Relaxed structures: I-42m Cu2HgSiTe4(110) on Pnma GeSe(100)

2 cells of Cu2HgSiTe4(110) on 6 of GeSe(100), with [1-1-1] along [010]; the film is strained by +4.7% and −2.9% in the plane and −0.3% along its normal. The learned potential PET-MAD placed the film on the substrate, for up to three pairs of terminations. DFT then relaxed up to 6 Å on each side of the interface, with the rest of the substrate held and the rest of the film rigid, and the same atoms of each slab alone.

The interface (24 Cu, 60 Ge, 12 Hg, 60 Se, 12 Si and 48 Te atoms), relaxed in r2SCAN+rVV10:
216
Lattice="-7.5709 0 0 -3.7854 -13.7133 0 0 0 67.2" pbc="T T F"
Ge -8.523 -10.894 7.093
Ge -4.737 -10.894 7.093
Ge -8.523 -6.323 7.093
Ge -4.737 -6.323 7.093
Ge -4.738 -1.752 7.093
Ge -0.952 -1.752 7.093
Se -6.628 -9.177 7.305
Se -2.842 -9.177 7.305
Se -6.628 -4.606 7.305
Se -2.842 -4.606 7.305
Se -6.628 -0.035 7.305
Se -2.842 -0.035 7.305
Se -8.519 -11.452 9.566
Se -4.734 -11.452 9.566
Se -8.519 -6.88 9.566
Se -4.734 -6.88 9.566
Se -4.734 -2.309 9.566
Se -0.948 -2.309 9.566
Ge -10.412 -13.161 9.781
Ge -6.627 -13.161 9.781
Ge -6.627 -8.59 9.781
Ge -2.841 -8.59 9.781
Ge -6.627 -4.019 9.781
Ge -2.841 -4.019 9.781
Ge -8.517 -9.674 12.609
Ge -4.732 -9.674 12.609
Ge -8.517 -5.103 12.609
Ge -4.732 -5.103 12.609
Ge -4.732 -0.531 12.609
Ge -0.946 -0.531 12.609
Se -10.41 -11.376 12.877
Se -6.625 -11.376 12.877
Se -6.625 -6.805 12.877
Se -2.839 -6.805 12.877
Se -6.624 -2.234 12.877
Se -2.839 -2.234 12.877
Se -8.517 -13.662 15.105
Se -4.732 -13.662 15.105
Se -8.517 -9.091 15.105
Se -4.732 -9.091 15.105
Se -8.517 -4.519 15.105
Se -4.732 -4.519 15.105
Ge -10.41 -11.959 15.373
Ge -6.625 -11.959 15.373
Ge -6.625 -7.388 15.373
Ge -2.839 -7.388 15.373
Ge -6.624 -2.817 15.373
Ge -2.839 -2.817 15.373
Ge -8.517 -10.896 18.061
Ge -4.732 -10.896 18.061
Ge -8.517 -6.325 18.061
Ge -4.732 -6.325 18.061
Ge -4.732 -1.754 18.061
Ge -0.946 -1.754 18.061
Se -6.625 -9.194 18.329
Se -2.839 -9.194 18.329
Se -6.625 -4.623 18.329
Se -2.839 -4.623 18.329
Se -6.625 -0.052 18.329
Se -2.839 -0.052 18.329
Se -8.517 -11.479 20.558
Se -4.732 -11.479 20.558
Se -8.517 -6.908 20.558
Se -4.732 -6.908 20.558
Se -4.732 -2.337 20.558
Se -0.946 -2.337 20.558
Ge -10.41 -13.182 20.825
Ge -6.625 -13.182 20.825
Ge -6.624 -8.611 20.825
Ge -2.839 -8.611 20.825
Ge -6.624 -4.04 20.825
Ge -2.839 -4.04 20.825
Ge -8.517 -9.674 23.513
Ge -4.732 -9.674 23.513
Ge -8.517 -5.103 23.513
Ge -4.732 -5.103 23.513
Ge -4.732 -0.531 23.513
Ge -0.946 -0.531 23.513
Se -10.41 -11.376 23.781
Se -6.625 -11.376 23.781
Se -6.625 -6.805 23.781
Se -2.839 -6.805 23.781
Se -6.624 -2.234 23.781
Se -2.839 -2.234 23.781
Se -8.517 -13.662 26.01
Se -4.732 -13.662 26.01
Se -8.517 -9.091 26.01
Se -4.732 -9.091 26.01
Se -8.517 -4.519 26.01
Se -4.732 -4.519 26.01
Ge -10.41 -11.959 26.277
Ge -6.625 -11.959 26.277
Ge -6.625 -7.388 26.277
Ge -2.839 -7.388 26.277
Ge -6.624 -2.817 26.277
Ge -2.839 -2.817 26.277
Ge -8.489 -10.856 28.935
Ge -4.724 -10.865 29.057
Ge -4.692 -6.292 29.106
Ge -8.519 -6.225 29.051
Ge -4.704 -1.764 29.087
Ge -0.921 -1.806 29.134
Se -2.825 -9.154 29.244
Se -2.822 -4.573 29.245
Se -6.611 -9.152 29.27
Se -6.599 -4.57 29.32
Se -6.611 -0.065 29.343
Se -2.799 -0.073 29.439
Se -8.515 -11.436 31.435
Se -4.686 -11.428 31.595
Se -4.713 -6.872 31.616
Se -4.74 -2.338 31.555
Se -0.894 -2.308 31.608
Ge -2.871 -8.627 31.737
Se -8.502 -6.937 31.653
Ge -10.364 -13.187 31.805
Ge -6.614 -13 31.818
Ge -6.585 -8.667 31.801
Ge -6.607 -4.056 31.809
Ge -2.8 -3.998 31.905
Cu -2.947 -0.165 33.988
Cu -8.629 -7.01 34.062
Te -8.786 -9.483 34.477
Te -3.187 -2.597 34.541
Te -4.634 -9.598 35.928
Te -6.574 -2.716 35.941
Te -7.1 -12.641 36.168
Te -9.014 -5.779 36.192
Si -7.186 -10.04 36.265
Si -1.534 -3.193 36.295
Hg -5.838 -0.117 36.644
Hg -3.956 -7.01 36.658
Cu -3.445 -9.994 38.218
Cu -5.362 -3.139 38.215
Te -8.486 -9.231 38.279
Te -2.835 -2.357 38.292
Cu -6.152 -13.55 38.386
Cu -8.039 -6.708 38.392
Te -3.737 -12.584 38.54
Te -5.63 -5.73 38.537
Si -9.964 -13.487 40.523
Te -7.452 -12.873 40.521
Hg -7.051 -10.027 40.526
Te -4.305 -9.164 40.523
Si -4.286 -6.631 40.523
Te -1.774 -6.017 40.521
Hg -1.373 -3.17 40.526
Te -6.197 -2.307 40.523
Te -3.721 -12.595 42.505
Te -5.614 -5.738 42.505
Cu -6.152 -13.493 42.658
Cu -3.314 -10.07 42.7
Cu -8.044 -6.636 42.658
Cu -5.207 -3.213 42.7
Te -8.455 -9.164 42.856
Te -2.777 -2.308 42.856
Hg -9.89 -13.455 44.839
Te -7.144 -12.592 44.836
Si -7.125 -10.059 44.837
Te -4.613 -9.445 44.835
Hg -4.212 -6.599 44.839
Te -9.037 -5.735 44.836
Si -1.447 -3.202 44.837
Te -6.506 -2.588 44.835
Te -8.453 -9.167 46.819
Te -2.775 -2.31 46.819
Cu -6.154 -13.498 47.014
Cu -3.313 -10.065 46.972
Cu -8.046 -6.642 47.014
Cu -5.205 -3.208 46.972
Te -3.723 -12.592 47.17
Te -5.616 -5.736 47.17
Te -7.452 -12.873 49.149
Te -1.774 -6.017 49.149
Si -9.964 -13.487 49.15
Hg -7.051 -10.027 49.153
Te -4.305 -9.164 49.15
Si -4.286 -6.631 49.15
Hg -1.373 -3.17 49.153
Te -6.197 -2.307 49.15
Te -3.721 -12.595 51.133
Te -5.614 -5.738 51.133
Cu -6.152 -13.493 51.285
Cu -3.314 -10.07 51.328
Cu -8.044 -6.636 51.285
Cu -5.207 -3.213 51.328
Te -8.455 -9.164 51.483
Te -2.777 -2.308 51.483
Hg -9.89 -13.455 53.467
Te -7.144 -12.592 53.464
Si -7.125 -10.059 53.464
Te -4.613 -9.445 53.463
Hg -4.212 -6.599 53.467
Te -9.037 -5.735 53.464
Si -1.447 -3.202 53.464
Te -6.506 -2.588 53.463
Te -8.432 -9.134 55.434
Te -2.754 -2.278 55.434
Cu -3.207 -10.17 55.493
Cu -5.099 -3.313 55.493
Cu -6.251 -13.391 55.776
Te -3.717 -12.653 55.848
Cu -8.144 -6.534 55.776
Te -5.61 -5.796 55.848
Hg -6.842 -10.558 57.295
Hg -1.164 -3.702 57.295
Te -4.359 -9.17 57.559
Te -6.252 -2.313 57.559
Si -10.008 -13.467 57.934
Si -4.33 -6.61 57.934
Te -7.45 -13.129 58.071
Te -1.772 -6.272 58.071
Cu -3.761 -10.841 59.211
Cu -5.654 -3.985 59.211
Te -11.13 -13.073 60.085
Te -5.452 -6.216 60.085

The strained slab of I-42m Cu2HgSiTe4(110) alone (24 Cu, 12 Hg, 12 Si and 48 Te atoms), relaxed in r2SCAN+rVV10:
96
Lattice="-7.5709 0 0 -3.7854 -13.7133 0 0 0 40.32" pbc="T T F"
Te -8.305 -9.634 7.081
Te -2.624 -2.777 7.081
Cu -8.52 -7.393 7.913
Cu -2.84 -0.536 7.914
Te -4.621 -9.655 9.11
Te -6.513 -2.797 9.11
Si -7.189 -10.037 9.227
Si -1.51 -3.181 9.228
Te -7.217 -12.604 9.569
Te -9.111 -5.748 9.569
Hg -4.041 -7.083 9.869
Hg -5.932 -0.226 9.869
Te -8.456 -9.236 11.313
Te -2.778 -2.379 11.313
Cu -3.421 -9.976 11.385
Cu -5.314 -3.119 11.385
Cu -6.097 -13.598 11.639
Cu -7.99 -6.742 11.639
Te -3.746 -12.566 11.733
Te -5.639 -5.709 11.734
Si -9.978 -13.49 13.688
Te -7.466 -12.876 13.687
Hg -7.065 -10.03 13.691
Te -4.319 -9.166 13.688
Si -4.3 -6.634 13.688
Te -1.788 -6.02 13.687
Hg -1.387 -3.173 13.691
Te -6.211 -2.31 13.688
Te -3.735 -12.598 15.671
Te -5.627 -5.741 15.671
Cu -6.166 -13.496 15.823
Cu -8.058 -6.639 15.823
Cu -3.328 -10.073 15.865
Cu -5.221 -3.216 15.865
Te -8.469 -9.167 16.021
Te -2.791 -2.31 16.021
Hg -9.904 -13.458 18.005
Te -7.158 -12.595 18.002
Si -7.138 -10.062 18.002
Te -4.627 -9.448 18.001
Hg -4.226 -6.602 18.005
Te -9.05 -5.738 18.002
Si -1.46 -3.205 18.002
Te -6.52 -2.591 18.001
Te -8.466 -9.169 19.984
Te -2.788 -2.313 19.984
Cu -3.327 -10.068 20.137
Cu -5.219 -3.211 20.137
Cu -6.167 -13.501 20.179
Cu -8.06 -6.644 20.179
Te -3.737 -12.595 20.335
Te -5.63 -5.739 20.335
Si -9.978 -13.49 22.316
Te -7.466 -12.876 22.315
Hg -7.065 -10.03 22.319
Te -4.319 -9.166 22.316
Si -4.3 -6.634 22.316
Te -1.788 -6.02 22.315
Hg -1.387 -3.173 22.319
Te -6.211 -2.31 22.316
Te -3.735 -12.598 24.298
Te -5.627 -5.741 24.298
Cu -6.166 -13.496 24.451
Cu -3.328 -10.073 24.493
Cu -8.058 -6.639 24.451
Cu -5.221 -3.216 24.493
Te -8.469 -9.167 24.649
Te -2.791 -2.31 24.649
Hg -9.904 -13.458 26.633
Te -7.158 -12.595 26.63
Si -7.138 -10.062 26.63
Te -4.627 -9.448 26.628
Hg -4.226 -6.602 26.633
Te -9.05 -5.738 26.63
Si -1.46 -3.205 26.63
Te -6.52 -2.591 26.628
Te -8.446 -9.137 28.599
Te -2.768 -2.281 28.599
Cu -3.22 -10.173 28.659
Cu -5.113 -3.316 28.659
Cu -6.265 -13.393 28.942
Cu -8.158 -6.537 28.942
Te -3.731 -12.656 29.014
Te -5.624 -5.799 29.014
Hg -6.856 -10.561 30.46
Hg -1.178 -3.705 30.46
Te -4.373 -9.173 30.724
Te -6.266 -2.316 30.724
Si -10.022 -13.47 31.1
Si -4.344 -6.613 31.1
Te -7.464 -13.132 31.236
Te -1.786 -6.275 31.236
Cu -3.775 -10.844 32.376
Cu -5.668 -3.987 32.376
Te -11.144 -13.076 33.25
Te -5.466 -6.219 33.25
